Relaxed structures from a DFT study of Ru at the coincidence interface of Mo(110) with TiN(001)

They can include metastable forms and reference structures, such as a clean host or a free molecule. Learned potentials proposed many of the starting structures, and made any amorphous part.

A periodic cell (Mo69N40RuTi40), relaxed in r2SCAN with the first 32 atoms held:
150
Lattice="8.1857 0 0 1.819 10.29 0 0 0 22.2019" pbc="T T T"
N 4.09 0.006 18.455
N 6.087 2.063 18.514
N 3.911 8.24 18.514
N 8.182 0.006 18.633
Ti 6.169 0.065 18.627
Ti 4.034 2.012 18.583
Ti 6.021 4.099 18.626
Ti 3.978 6.204 18.626
Ti 5.964 8.291 18.583
Ti 3.829 10.238 18.627
N 2.019 2.012 18.674
Ti 8.172 2.114 18.725
N 4.009 4.093 18.707
N 8.087 4.115 18.713
Ti 1.993 4.153 18.685
N 1.911 6.188 18.713
N 5.989 6.21 18.707
Ti 8.005 6.15 18.685
Ti 1.826 8.189 18.725
N 7.979 8.291 18.674
Mo 4.085 3.926 20.912
Mo 5.914 6.377 20.912
Mo 2.296 1.406 21.02
Mo 7.702 8.897 21.02
Mo 7.676 1.219 21.227
Mo 5.025 1.287 21.184
Mo 6.89 3.856 21.203
Mo 3.109 6.447 21.203
Mo 4.973 9.016 21.184
Mo 2.322 9.084 21.227
Mo 1.296 3.853 21.275
Mo 8.702 6.45 21.275
Mo 4.091 0.003 1.073
Mo 3.177 2.599 1.12
Mo 5.883 2.576 1.106
Mo 5 5.145 1.102
Mo 4.119 7.72 1.104
Mo 6.822 7.693 1.119
Mo 1.369 0.042 1.168
Mo 0.459 2.548 1.178
Mo 2.304 5.14 1.157
Mo 7.697 5.153 1.159
Mo 9.541 7.745 1.179
Mo 8.629 10.252 1.166
Mo 2.288 1.279 3.366
Mo 4.996 1.285 3.369
Mo 7.718 1.284 3.387
Mo 1.363 3.852 3.376
Mo 4.103 3.853 3.367
Mo 6.813 3.856 3.368
Mo 3.189 6.428 3.369
Mo 5.904 6.431 3.364
Mo 8.639 6.433 3.373
Mo 2.281 9.003 3.382
Mo 5.005 9 3.366
Mo 7.714 9.009 3.365
Mo 0.46 2.559 5.584
Mo 3.191 2.571 5.614
Mo 5.907 2.557 5.604
Mo 2.28 5.139 5.581
Mo 5.004 5.137 5.605
Mo 7.726 5.136 5.586
Mo 4.1 7.711 5.58
Mo 6.815 7.704 5.603
Mo 9.54 7.719 5.588
Mo 3.188 10.286 5.608
Mo 5.918 10.287 5.591
Mo 8.629 10.277 5.621
Mo 2.291 1.278 7.802
Mo 1.349 3.812 7.813
Mo 4.105 3.875 7.838
Mo 6.9 3.857 7.79
Mo 3.116 6.417 7.776
Mo 5.916 6.398 7.837
Mo 8.666 6.459 7.807
Mo 4.979 8.942 7.844
Mo 2.283 9.019 7.817
Mo 7.723 8.992 7.829
Mo 7.728 1.239 7.857
Mo 5.037 1.325 7.885
Mo 3.729 2.045 10.029
Mo 8.359 2.481 9.978
Mo 1.671 7.831 10.002
Mo 6.244 8.291 10.027
Mo 3.693 10.105 9.968
Ru 6.274 0.138 10.059
Mo 5.729 4.064 10.085
Mo 2.205 4.533 10.082
Mo 7.778 5.841 10.096
Mo 4.267 6.298 10.073
Ti 4.087 0.013 12.029
Ti 8.171 0.021 12.009
Ti 1.991 2.085 12.11
Ti 6.088 2.067 12.095
Ti 8.001 8.233 12.108
Ti 3.907 8.257 12.132
N 2.026 0.01 12.175
N 6.141 0.012 12.187
N 4.028 2.054 12.197
N 8.14 2.078 12.158
Ti 3.992 4.141 12.202
Ti 8.094 4.124 12.181
Ti 1.9 6.198 12.186
Ti 6.002 6.185 12.205
N 1.845 8.242 12.174
N 5.969 8.261 12.211
N 1.956 4.149 12.257
N 6.034 4.108 12.252
N 3.96 6.213 12.256
N 8.036 6.172 12.268
N 4.087 0.012 14.238
Ti 2.031 0.009 14.269
Ti 6.142 0.015 14.293
N 8.18 0.013 14.26
N 1.993 2.069 14.303
Ti 4.038 2.053 14.295
N 6.09 2.065 14.267
Ti 8.139 2.064 14.286
N 3.996 4.126 14.35
Ti 6.037 4.113 14.337
N 8.089 4.126 14.344
N 1.905 6.189 14.349
Ti 3.956 6.199 14.345
N 3.904 8.249 14.282
N 8 8.245 14.306
Ti 1.85 8.254 14.286
Ti 5.959 8.262 14.299
Ti 1.956 4.131 14.352
N 5.998 6.186 14.355
Ti 8.039 6.182 14.355
N 2.038 0.011 16.441
Ti 4.088 0.01 16.437
N 6.139 0.009 16.44
N 4.041 2.064 16.449
Ti 8.181 0.01 16.488
Ti 1.985 2.058 16.501
Ti 6.101 2.056 16.453
N 8.139 2.061 16.477
N 1.948 4.122 16.524
Ti 3.991 4.118 16.525
N 6.047 4.125 16.493
Ti 8.099 4.113 16.504
Ti 1.897 6.194 16.509
N 3.949 6.183 16.496
Ti 6.005 6.19 16.53
N 8.048 6.186 16.526
N 1.856 8.248 16.479
N 5.954 8.243 16.451
Ti 3.893 8.253 16.452
Ti 8.012 8.251 16.505

A periodic cell (Mo69N40RuTi40), relaxed in r2SCAN with the first 32 atoms held:
150
Lattice="8.1857 0 0 1.819 10.29 0 0 0 22.2019" pbc="T T T"
N 4.09 0.006 18.455
N 6.087 2.063 18.514
N 3.911 8.24 18.514
N 8.182 0.006 18.633
Ti 6.169 0.065 18.627
Ti 4.034 2.012 18.583
Ti 6.021 4.099 18.626
Ti 3.978 6.204 18.626
Ti 5.964 8.291 18.583
Ti 3.829 10.238 18.627
N 2.019 2.012 18.674
Ti 8.172 2.114 18.725
N 4.009 4.093 18.707
N 8.087 4.115 18.713
Ti 1.993 4.153 18.685
N 1.911 6.188 18.713
N 5.989 6.21 18.707
Ti 8.005 6.15 18.685
Ti 1.826 8.189 18.725
N 7.979 8.291 18.674
Mo 4.085 3.926 20.912
Mo 5.914 6.377 20.912
Mo 2.296 1.406 21.02
Mo 7.702 8.897 21.02
Mo 7.676 1.219 21.227
Mo 5.025 1.287 21.184
Mo 6.89 3.856 21.203
Mo 3.109 6.447 21.203
Mo 4.973 9.016 21.184
Mo 2.322 9.084 21.227
Mo 1.296 3.853 21.275
Mo 8.702 6.45 21.275
Mo 3.181 2.591 1.119
Mo 5.885 2.569 1.111
Mo 5.003 5.138 1.099
Mo 4.123 7.711 1.103
Mo 6.825 7.685 1.119
Mo 5.913 10.286 1.072
Mo 1.374 0.031 1.17
Mo 0.463 2.539 1.176
Mo 2.308 5.132 1.156
Mo 7.701 5.145 1.158
Mo 9.546 7.735 1.179
Mo 8.631 10.243 1.164
Mo 2.299 1.262 3.367
Mo 5.002 1.266 3.369
Mo 7.724 1.269 3.381
Mo 1.368 3.835 3.376
Mo 4.104 3.84 3.371
Mo 6.814 3.837 3.361
Mo 3.197 6.409 3.367
Mo 5.912 6.414 3.368
Mo 8.649 6.417 3.376
Mo 2.292 8.99 3.375
Mo 5.021 8.977 3.373
Mo 7.719 8.992 3.362
Mo 0.472 2.536 5.585
Mo 3.204 2.549 5.612
Mo 5.918 2.548 5.593
Mo 2.284 5.117 5.59
Mo 5.01 5.121 5.614
Mo 7.73 5.109 5.581
Mo 1.372 7.706 5.554
Mo 4.107 7.682 5.592
Mo 6.846 7.667 5.634
Mo 3.201 10.262 5.596
Mo 5.929 10.251 5.595
Mo 8.635 10.25 5.614
Ru 8.719 6.371 7.745
Mo 2.302 1.232 7.802
Mo 7.74 1.217 7.805
Mo 1.378 3.749 7.81
Mo 4.114 3.863 7.845
Mo 6.933 3.874 7.78
Mo 3.114 6.383 7.782
Mo 4.965 8.917 7.845
Mo 7.709 8.932 7.844
Mo 2.258 8.967 7.804
Mo 5.045 1.315 7.873
Mo 5.906 6.38 7.851
Mo 6.385 0.14 9.959
Mo 3.714 2.077 10.013
Mo 8.353 2.439 9.978
Mo 7.756 5.999 10.047
Mo 1.632 7.854 10.027
Mo 3.574 10.133 9.96
Mo 5.786 4.09 10.081
Mo 2.141 4.57 10.072
Mo 4.273 6.296 10.063
Mo 6.221 8.317 10.067
Ti 4.073 0.039 12.062
Ti 8.17 0.028 12.098
Ti 1.982 2.101 12.11
Ti 6.079 2.081 12.108
Ti 7.989 8.249 12.139
Ti 3.895 8.262 12.127
N 2.016 0.024 12.166
N 6.138 0.036 12.167
N 4.016 2.078 12.189
N 8.135 2.099 12.175
N 6.025 4.121 12.243
Ti 8.083 4.146 12.17
N 1.943 4.164 12.243
Ti 3.976 4.156 12.186
Ti 1.895 6.21 12.184
Ti 5.985 6.198 12.213
N 8.017 6.186 12.243
N 1.84 8.251 12.191
N 5.954 8.28 12.221
N 3.952 6.22 12.253
N 4.08 0.025 14.243
Ti 2.027 0.02 14.276
Ti 6.134 0.03 14.277
N 8.174 0.023 14.278
N 1.987 2.08 14.303
Ti 4.03 2.069 14.291
N 6.083 2.078 14.272
Ti 8.134 2.084 14.289
Ti 1.949 4.141 14.343
N 3.988 4.137 14.345
Ti 6.03 4.125 14.331
N 8.082 4.137 14.338
N 1.897 6.197 14.348
Ti 3.947 6.206 14.346
Ti 1.846 8.255 14.294
N 3.897 8.258 14.285
Ti 5.95 8.27 14.3
N 7.992 8.255 14.314
N 5.991 6.196 14.352
Ti 8.033 6.188 14.354
N 2.035 0.016 16.444
Ti 4.084 0.015 16.438
N 6.135 0.015 16.442
N 4.038 2.07 16.446
Ti 8.178 0.016 16.482
Ti 1.983 2.064 16.506
Ti 6.096 2.062 16.455
N 8.136 2.067 16.478
N 1.944 4.128 16.52
Ti 3.988 4.123 16.528
N 6.044 4.13 16.49
Ti 8.095 4.118 16.505
Ti 1.894 6.197 16.51
N 3.945 6.188 16.497
Ti 6.001 6.194 16.526
N 8.044 6.191 16.525
N 5.951 8.249 16.451
N 1.853 8.252 16.48
Ti 3.89 8.257 16.457
Ti 8.008 8.257 16.506

A periodic cell (Mo69N40RuTi40), relaxed in r2SCAN with the first 32 atoms held:
150
Lattice="8.1857 0 0 1.819 10.29 0 0 0 22.2019" pbc="T T T"
N 4.09 0.006 18.455
N 6.087 2.063 18.514
N 3.911 8.24 18.514
N 8.182 0.006 18.633
Ti 6.169 0.065 18.627
Ti 4.034 2.012 18.583
Ti 6.021 4.099 18.626
Ti 3.978 6.204 18.626
Ti 5.964 8.291 18.583
Ti 3.829 10.238 18.627
N 2.019 2.012 18.674
Ti 8.172 2.114 18.725
N 4.009 4.093 18.707
N 8.087 4.115 18.713
Ti 1.993 4.153 18.685
N 1.911 6.188 18.713
N 5.989 6.21 18.707
Ti 8.005 6.15 18.685
Ti 1.826 8.189 18.725
N 7.979 8.291 18.674
Mo 4.085 3.926 20.912
Mo 5.914 6.377 20.912
Mo 2.296 1.406 21.02
Mo 7.702 8.897 21.02
Mo 7.676 1.219 21.227
Mo 5.025 1.287 21.184
Mo 6.89 3.856 21.203
Mo 3.109 6.447 21.203
Mo 4.973 9.016 21.184
Mo 2.322 9.084 21.227
Mo 1.296 3.853 21.275
Mo 8.702 6.45 21.275
Mo 4.09 0.01 1.072
Mo 3.178 2.609 1.118
Mo 5.881 2.584 1.106
Mo 5.001 5.154 1.102
Mo 4.118 7.725 1.106
Mo 6.822 7.7 1.12
Mo 1.371 0.05 1.166
Mo 0.459 2.558 1.179
Mo 2.303 5.149 1.158
Mo 7.697 5.162 1.158
Mo 9.543 7.752 1.179
Mo 8.63 10.259 1.165
Mo 2.288 1.293 3.364
Mo 4.996 1.3 3.365
Mo 7.718 1.3 3.38
Mo 1.36 3.868 3.376
Mo 4.098 3.871 3.366
Mo 6.811 3.873 3.372
Mo 3.192 6.44 3.37
Mo 5.905 6.444 3.369
Mo 8.637 6.446 3.378
Mo 2.283 9.012 3.381
Mo 5.007 9.011 3.368
Mo 7.712 9.02 3.362
Mo 1.373 0.017 5.595
Mo 4.097 0.01 5.584
Mo 6.813 0.011 5.596
Mo 0.46 2.583 5.584
Mo 3.191 2.592 5.605
Mo 5.906 2.586 5.59
Mo 2.273 5.161 5.59
Mo 5.009 5.16 5.621
Mo 7.724 5.164 5.608
Mo 4.102 7.727 5.59
Mo 6.814 7.719 5.626
Mo 9.537 7.74 5.578
Mo 2.294 1.302 7.795
Mo 7.739 1.274 7.809
Mo 1.356 3.833 7.807
Mo 4.101 3.901 7.835
Mo 6.904 3.878 7.821
Mo 3.087 6.436 7.767
Mo 2.266 9.041 7.808
Mo 7.713 9.005 7.801
Mo 5.039 1.354 7.859
Mo 5.912 6.417 7.894
Mo 8.645 6.467 7.857
Mo 4.966 8.978 7.868
Mo 6.415 0.137 9.958
Mo 3.721 2.027 10.036
Mo 8.359 2.447 9.996
Mo 1.652 7.887 9.989
Mo 6.288 8.237 10.003
Mo 3.599 10.148 9.962
Mo 5.682 4.071 10.07
Mo 2.265 4.489 10.096
Ru 7.826 5.734 10.118
Mo 4.187 6.279 10.097
Ti 5.914 10.282 12.038
Ti 8.181 0.004 12.091
Ti 1.991 2.078 12.127
Ti 6.087 2.062 12.097
Ti 3.909 8.244 12.13
Ti 8.006 8.217 12.123
N 2.029 -0.001 12.166
N 6.15 0.009 12.162
N 4.025 2.042 12.2
N 8.144 2.075 12.188
Ti 3.99 4.128 12.198
N 6.034 4.101 12.238
Ti 8.09 4.118 12.161
Ti 1.89 6.188 12.191
Ti 6.02 6.164 12.183
N 1.851 8.229 12.189
N 5.975 8.239 12.188
N 1.955 4.141 12.259
N 3.96 6.204 12.259
N 8.04 6.16 12.257
N 4.09 0.002 14.236
Ti 2.038 0 14.271
Ti 6.14 0.01 14.272
N 8.181 0.005 14.277
Ti 4.04 2.045 14.291
N 1.994 2.062 14.309
N 6.09 2.058 14.273
Ti 8.138 2.063 14.298
Ti 1.954 4.125 14.35
Ti 6.039 4.11 14.338
N 8.089 4.119 14.336
N 1.907 6.178 14.348
Ti 3.959 6.191 14.338
N 6 6.178 14.343
Ti 1.854 8.236 14.295
N 3.907 8.24 14.281
Ti 5.96 8.245 14.289
N 8.002 8.236 14.305
N 3.995 4.119 14.351
Ti 8.04 6.174 14.385
N 2.039 0.006 16.442
Ti 4.088 0.007 16.438
N 6.139 0.006 16.44
N 4.043 2.06 16.446
N 5.955 8.241 16.447
Ti 8.182 0.006 16.482
Ti 1.987 2.054 16.504
Ti 6.099 2.053 16.456
N 8.139 2.058 16.479
N 1.949 4.118 16.526
Ti 3.991 4.114 16.531
N 6.047 4.121 16.493
Ti 8.099 4.109 16.506
Ti 1.899 6.189 16.507
N 3.95 6.179 16.494
Ti 6.004 6.185 16.526
N 8.048 6.182 16.528
N 1.857 8.243 16.482
Ti 3.897 8.249 16.454
Ti 8.011 8.248 16.502

A periodic cell (Mo69N40RuTi40), relaxed in r2SCAN with the first 32 atoms held:
150
Lattice="8.1857 0 0 1.819 10.29 0 0 0 22.2019" pbc="T T T"
N 4.09 0.006 18.455
N 6.087 2.063 18.514
N 3.911 8.24 18.514
N 8.182 0.006 18.633
Ti 6.169 0.065 18.627
Ti 4.034 2.012 18.583
Ti 6.021 4.099 18.626
Ti 3.978 6.204 18.626
Ti 5.964 8.291 18.583
Ti 3.829 10.238 18.627
N 2.019 2.012 18.674
Ti 8.172 2.114 18.725
N 4.009 4.093 18.707
N 8.087 4.115 18.713
Ti 1.993 4.153 18.685
N 1.911 6.188 18.713
N 5.989 6.21 18.707
Ti 8.005 6.15 18.685
Ti 1.826 8.189 18.725
N 7.979 8.291 18.674
Mo 4.085 3.926 20.912
Mo 5.914 6.377 20.912
Mo 2.296 1.406 21.02
Mo 7.702 8.897 21.02
Mo 7.676 1.219 21.227
Mo 5.025 1.287 21.184
Mo 6.89 3.856 21.203
Mo 3.109 6.447 21.203
Mo 4.973 9.016 21.184
Mo 2.322 9.084 21.227
Mo 1.296 3.853 21.275
Mo 8.702 6.45 21.275
Mo 4.092 0.003 1.072
Mo 3.179 2.602 1.12
Mo 5.883 2.578 1.106
Mo 5.002 5.148 1.101
Mo 4.119 7.721 1.105
Mo 6.824 7.695 1.119
Mo 1.372 0.044 1.166
Mo 0.461 2.551 1.179
Mo 2.305 5.143 1.157
Mo 7.699 5.156 1.158
Mo 9.543 7.747 1.179
Mo 8.631 10.253 1.165
Mo 2.292 1.281 3.364
Mo 5 1.288 3.369
Mo 7.721 1.288 3.38
Mo 1.365 3.855 3.375
Mo 4.101 3.859 3.367
Mo 6.814 3.859 3.369
Mo 3.192 6.431 3.369
Mo 5.906 6.435 3.365
Mo 8.643 6.436 3.377
Mo 2.285 9.003 3.384
Mo 5.009 9.001 3.366
Mo 7.717 9.01 3.366
Mo 1.372 0.002 5.596
Mo 0.47 2.563 5.586
Mo 3.195 2.577 5.611
Mo 5.912 2.568 5.586
Mo 2.284 5.149 5.596
Mo 5.004 5.144 5.608
Mo 7.73 5.14 5.585
Mo 4.096 7.713 5.592
Mo 6.823 7.707 5.612
Mo 9.547 7.724 5.598
Mo 5.914 10.284 5.585
Mo 8.635 10.278 5.611
Mo 7.739 1.244 7.812
Mo 2.29 1.281 7.805
Mo 1.351 3.821 7.824
Mo 4.098 3.884 7.84
Mo 6.901 3.865 7.779
Mo 3.123 6.418 7.796
Mo 5.922 6.402 7.83
Mo 8.672 6.453 7.835
Mo 2.263 9.012 7.842
Mo 4.951 8.955 7.832
Mo 7.709 8.985 7.829
Mo 5.032 1.317 7.864
Mo 6.362 0.193 9.957
Mo 3.732 2.051 10.024
Mo 8.358 2.433 9.997
Ru 1.711 7.807 10.047
Mo 6.186 8.291 10.046
Mo 3.617 10.151 9.954
Mo 5.74 4.029 10.079
Mo 2.164 4.577 10.085
Mo 7.76 5.781 10.076
Mo 4.315 6.301 10.072
Ti 4.08 0.015 12.057
Ti 8.178 0.009 12.075
Ti 1.991 2.088 12.116
Ti 6.084 2.058 12.122
Ti 8.008 8.217 12.063
Ti 3.896 8.252 12.096
N 2.022 0.011 12.168
N 6.146 0.009 12.16
N 4.022 2.06 12.2
N 8.142 2.081 12.185
Ti 3.985 4.143 12.205
N 6.033 4.102 12.248
Ti 8.098 4.123 12.186
Ti 1.894 6.198 12.183
N 3.957 6.214 12.243
Ti 6 6.18 12.202
N 1.847 8.238 12.19
N 5.966 8.26 12.213
N 1.955 4.149 12.257
N 8.036 6.172 12.252
N 4.087 0.011 14.24
Ti 2.031 0.002 14.276
Ti 6.141 0.009 14.265
N 8.179 0.01 14.27
N 1.992 2.068 14.309
Ti 4.035 2.056 14.292
N 6.088 2.062 14.278
Ti 8.139 2.066 14.292
N 3.995 4.127 14.35
Ti 6.036 4.113 14.338
N 8.088 4.127 14.346
N 1.904 6.186 14.342
Ti 3.954 6.201 14.344
N 5.996 6.186 14.35
Ti 1.849 8.247 14.326
N 3.903 8.247 14.273
N 7.997 8.243 14.296
Ti 5.958 8.258 14.29
Ti 1.955 4.133 14.354
Ti 8.037 6.184 14.355
N 2.038 0.011 16.443
Ti 4.089 0.009 16.435
N 6.138 0.008 16.44
N 4.041 2.063 16.448
N 5.954 8.244 16.448
Ti 8.181 0.009 16.478
Ti 1.986 2.057 16.507
Ti 6.099 2.057 16.454
N 8.139 2.062 16.48
N 1.948 4.121 16.526
Ti 3.991 4.119 16.524
N 6.046 4.124 16.493
Ti 8.098 4.113 16.505
Ti 1.897 6.194 16.501
N 3.949 6.183 16.496
Ti 6.004 6.189 16.526
N 8.047 6.186 16.526
N 1.856 8.247 16.482
Ti 3.896 8.252 16.452
Ti 8.007 8.25 16.509

A slab (Mo69N40RuTi40), relaxed in r2SCAN with the first 32 atoms held:
150
Lattice="8.1857 0 0 1.819 10.29 0 0 0 33.25" pbc="T T F"
N 4.089 0.005 12.863
N 6.086 2.062 12.922
N 3.911 8.238 12.922
N 8.182 0.005 13.041
Ti 6.168 0.064 13.035
Ti 4.034 2.011 12.991
Ti 6.02 4.098 13.034
Ti 3.977 6.202 13.034
Ti 5.963 8.289 12.991
Ti 3.829 10.236 13.035
N 2.019 2.01 13.082
Ti 8.172 2.113 13.133
N 4.009 4.092 13.115
N 8.086 4.113 13.121
Ti 1.993 4.152 13.093
Ti 8.005 6.148 13.093
N 1.911 6.187 13.121
N 5.988 6.208 13.115
Ti 1.825 8.187 13.133
N 7.979 8.29 13.082
Mo 4.084 3.924 15.32
Mo 5.913 6.376 15.32
Mo 2.296 1.404 15.428
Mo 7.701 8.896 15.428
Mo 7.676 1.217 15.636
Mo 5.024 1.285 15.592
Mo 6.889 3.854 15.612
Mo 3.108 6.446 15.612
Mo 4.973 9.015 15.592
Mo 2.321 9.083 15.636
Mo 1.295 3.851 15.683
Mo 8.702 6.449 15.683
N 2.042 0.005 6.498
N 6.136 0.005 6.498
N 4.043 2.067 6.505
N 8.138 2.067 6.509
N 1.952 4.123 6.532
N 6.045 4.124 6.524
N 3.952 6.176 6.524
N 8.045 6.177 6.532
N 1.859 8.233 6.509
N 5.954 8.233 6.505
Ti 4.089 0.005 6.669
Ti 8.182 0.005 6.69
Ti 1.997 2.068 6.703
Ti 6.091 2.069 6.685
Ti 3.998 4.125 6.712
Ti 8.091 4.125 6.714
Ti 1.906 6.175 6.714
Ti 5.999 6.176 6.712
Ti 3.906 8.23 6.685
Ti 8 8.232 6.703
Ti 2.038 0.004 8.713
N 4.089 0.005 8.676
Ti 6.14 0.005 8.713
N 8.182 0.005 8.716
N 1.997 2.065 8.735
Ti 4.042 2.066 8.722
N 6.092 2.065 8.7
Ti 8.14 2.064 8.722
Ti 1.952 4.121 8.746
Ti 6.044 4.125 8.739
N 8.092 4.122 8.747
N 1.906 6.178 8.747
Ti 3.953 6.175 8.739
Ti 8.045 6.179 8.746
Ti 1.857 8.236 8.722
N 3.905 8.235 8.701
Ti 5.955 8.234 8.722
N 8.001 8.235 8.735
N 3.998 4.122 8.751
N 5.999 6.178 8.751
Ti 4.089 0.005 10.83
Ti 6.102 2.06 10.843
Ti 3.895 8.24 10.843
N 2.038 0.005 10.872
N 6.14 0.005 10.872
Ti 8.182 0.005 10.861
Ti 1.989 2.057 10.879
N 4.042 2.064 10.872
N 8.141 2.062 10.904
N 1.95 4.12 10.932
Ti 3.994 4.117 10.908
N 6.047 4.125 10.903
Ti 8.098 4.113 10.885
Ti 1.9 6.186 10.885
N 3.951 6.176 10.903
Ti 6.003 6.183 10.908
N 8.047 6.18 10.932
N 1.856 8.238 10.904
N 5.956 8.236 10.872
Ti 8.008 8.243 10.879
Mo 4.089 0.007 17.678
Mo 3.177 2.6 17.727
Mo 5.881 2.582 17.712
Mo 4.998 5.15 17.71
Mo 4.118 7.72 17.712
Mo 6.821 7.7 17.726
Mo 1.367 0.047 17.778
Mo 0.461 2.552 17.79
Mo 2.303 5.143 17.77
Mo 7.695 5.158 17.769
Mo 9.539 7.75 17.789
Mo 8.631 10.256 17.781
Mo 2.294 1.282 19.982
Mo 4.997 1.296 19.979
Mo 7.708 1.292 19.987
Mo 1.358 3.856 19.976
Mo 4.104 3.859 19.973
Mo 6.817 3.865 19.974
Mo 3.181 6.435 19.971
Mo 5.898 6.44 19.971
Mo 8.638 6.446 19.976
Mo 2.291 9.009 19.986
Mo 5.005 9.007 19.976
Mo 7.704 9.022 19.974
Mo 1.361 0.013 22.21
Mo 4.097 0.006 22.246
Mo 6.828 -0.001 22.21
Mo 3.172 2.582 22.207
Mo 5.886 2.563 22.224
Mo 8.639 2.579 22.209
Mo 5 5.144 22.2
Mo 7.72 5.135 22.185
Mo 2.276 5.161 22.178
Mo 4.115 7.746 22.203
Mo 6.824 7.721 22.208
Mo 9.537 7.727 22.193
Mo 4.992 1.306 24.449
Mo 7.702 1.312 24.438
Mo 1.338 3.861 24.412
Mo 4.091 3.873 24.436
Mo 6.8 3.877 24.442
Mo 3.174 6.419 24.377
Mo 8.655 6.427 24.418
Mo 5.907 6.46 24.402
Mo 2.311 8.986 24.425
Mo 2.297 1.275 24.451
Mo 5.012 8.99 24.484
Mo 7.722 9.032 24.453
Mo 0.485 2.577 26.528
Mo 3.065 2.65 26.523
Mo 7.7 5.205 26.545
Mo 1.398 7.731 26.525
Mo 6.928 7.677 26.494
Mo 1.209 0.094 26.565
Mo 2.27 5.127 26.553
Mo 8.854 10.163 26.591
Ru 5.322 4.115 26.726
Mo 4.543 6.35 26.691

A slab (Mo69N40RuTi40), relaxed in r2SCAN with the first 32 atoms held:
150
Lattice="8.1857 0 0 1.819 10.29 0 0 0 33.25" pbc="T T F"
N 4.089 0.005 12.863
N 6.086 2.062 12.922
N 3.911 8.238 12.922
N 8.182 0.005 13.041
Ti 6.168 0.064 13.035
Ti 4.034 2.011 12.991
Ti 6.02 4.098 13.034
Ti 3.977 6.202 13.034
Ti 5.963 8.289 12.991
Ti 3.829 10.236 13.035
N 2.019 2.01 13.082
Ti 8.172 2.113 13.133
N 4.009 4.092 13.115
N 8.086 4.113 13.121
Ti 1.993 4.152 13.093
Ti 8.005 6.148 13.093
N 1.911 6.187 13.121
N 5.988 6.208 13.115
Ti 1.825 8.187 13.133
N 7.979 8.29 13.082
Mo 4.084 3.924 15.32
Mo 5.913 6.376 15.32
Mo 2.296 1.404 15.428
Mo 7.701 8.896 15.428
Mo 7.676 1.217 15.636
Mo 5.024 1.285 15.592
Mo 6.889 3.854 15.612
Mo 3.108 6.446 15.612
Mo 4.973 9.015 15.592
Mo 2.321 9.083 15.636
Mo 1.295 3.851 15.683
Mo 8.702 6.449 15.683
N 2.042 0.005 6.499
N 6.136 0.005 6.499
N 4.043 2.067 6.505
N 8.138 2.067 6.509
N 1.952 4.123 6.532
N 6.045 4.124 6.524
N 3.952 6.176 6.524
N 8.045 6.177 6.532
N 1.859 8.233 6.509
N 5.954 8.233 6.505
Ti 4.089 0.005 6.669
Ti 8.182 0.005 6.69
Ti 1.997 2.068 6.703
Ti 6.091 2.07 6.686
Ti 3.998 4.125 6.713
Ti 8.091 4.125 6.714
Ti 1.906 6.175 6.714
Ti 5.999 6.176 6.713
Ti 3.906 8.231 6.685
Ti 8 8.232 6.703
Ti 2.038 0.005 8.713
N 4.089 0.005 8.676
Ti 6.14 0.006 8.713
N 8.182 0.005 8.716
N 1.997 2.065 8.735
Ti 4.042 2.066 8.722
N 6.092 2.065 8.701
Ti 8.14 2.064 8.722
Ti 1.952 4.121 8.746
Ti 6.044 4.125 8.739
N 8.092 4.122 8.747
N 1.906 6.178 8.747
Ti 3.953 6.175 8.739
Ti 8.045 6.179 8.746
Ti 1.857 8.236 8.722
N 3.905 8.235 8.701
Ti 5.955 8.234 8.722
N 8.001 8.235 8.735
N 3.998 4.122 8.752
N 6 6.178 8.752
Ti 4.089 0.005 10.83
Ti 6.102 2.06 10.843
Ti 3.895 8.24 10.843
N 2.038 0.005 10.872
N 6.14 0.005 10.872
Ti 8.182 0.005 10.861
Ti 1.989 2.057 10.879
N 4.042 2.064 10.872
N 8.141 2.062 10.905
N 1.951 4.12 10.932
Ti 3.994 4.117 10.909
N 6.047 4.125 10.903
Ti 8.098 4.114 10.885
Ti 1.9 6.187 10.885
N 3.951 6.176 10.903
Ti 6.003 6.183 10.908
N 8.047 6.18 10.932
N 1.856 8.238 10.904
N 5.956 8.236 10.872
Ti 8.008 8.243 10.879
Mo 4.09 0.004 17.677
Mo 3.177 2.6 17.727
Mo 5.88 2.58 17.712
Mo 4.999 5.15 17.71
Mo 4.119 7.719 17.712
Mo 6.82 7.701 17.727
Mo 1.366 0.043 17.779
Mo 0.461 2.55 17.789
Mo 2.304 5.143 17.768
Mo 7.694 5.157 17.768
Mo 9.537 7.748 17.791
Mo 8.632 10.255 17.778
Mo 2.295 1.279 19.978
Mo 4.996 1.294 19.974
Mo 7.708 1.288 19.986
Mo 1.356 3.857 19.979
Mo 4.102 3.858 19.972
Mo 6.819 3.863 19.971
Mo 3.18 6.432 19.971
Mo 5.897 6.439 19.975
Mo 8.64 6.444 19.973
Mo 2.292 9.008 19.984
Mo 5.002 9.003 19.978
Mo 7.704 9.015 19.977
Mo 1.361 0.011 22.213
Mo 4.089 0.003 22.249
Mo 6.827 0.004 22.2
Mo 0.467 2.576 22.2
Mo 3.173 2.58 22.209
Mo 5.886 2.558 22.208
Mo 4.994 5.144 22.185
Mo 7.715 5.141 22.191
Mo 2.272 5.159 22.184
Mo 4.118 7.745 22.214
Mo 6.822 7.715 22.215
Mo 9.536 7.719 22.203
Mo 7.696 1.314 24.429
Mo 4.097 3.838 24.425
Mo 1.338 3.877 24.42
Mo 6.824 3.874 24.383
Mo 3.174 6.422 24.392
Mo 5.849 6.409 24.449
Mo 8.651 6.453 24.429
Mo 2.313 8.993 24.431
Mo 7.713 9.05 24.427
Mo 2.284 1.259 24.463
Mo 4.991 1.304 24.465
Mo 5.022 8.973 24.482
Ru 6.993 7.699 26.438
Mo 0.47 2.618 26.531
Mo 3.044 2.647 26.516
Mo 2.364 5.164 26.547
Mo 7.703 5.227 26.548
Mo 1.476 7.718 26.502
Mo 8.775 10.171 26.535
Mo 1.136 0.124 26.59
Mo 5.426 4.174 26.751
Mo 4.65 6.433 26.778
